Relaxed structures from a DFT study of the gas-phase protolysis Ir(CH2CHCH2)(CO)3 + CH3OH → Ir(CH3O)(CO)3 + CH3CHCH2

They can include metastable forms and fragments. Learned potentials proposed many of the starting structures.

The products' complex (7 C, 9 H, 1 Ir and 4 O atoms, singlet), relaxed in ωB97X-D3(BJ):
21
pbc="F F F"
Ir 0.563 0.511 0.691
C -0.336 -1.914 -1.117
H 0.328 -1.727 -1.976
H -0.615 -2.982 -1.136
C 0.355 -1.59 0.188
H 1.311 -2.113 0.318
C -0.366 -1.294 1.394
H 0.009 -1.662 2.354
H -1.452 -1.172 1.334
C 2.136 0.138 1.671
O 3.073 -0.116 2.27
C -0.117 1.956 1.877
O -0.588 2.764 2.519
C 1.552 1.281 -0.828
O 2.16 1.673 -1.706
C -1.345 1.533 -1.352
H -0.957 2.566 -1.227
H -0.806 1.079 -2.212
H -2.409 1.617 -1.64
O -1.252 0.765 -0.189
H -1.245 -1.311 -1.234
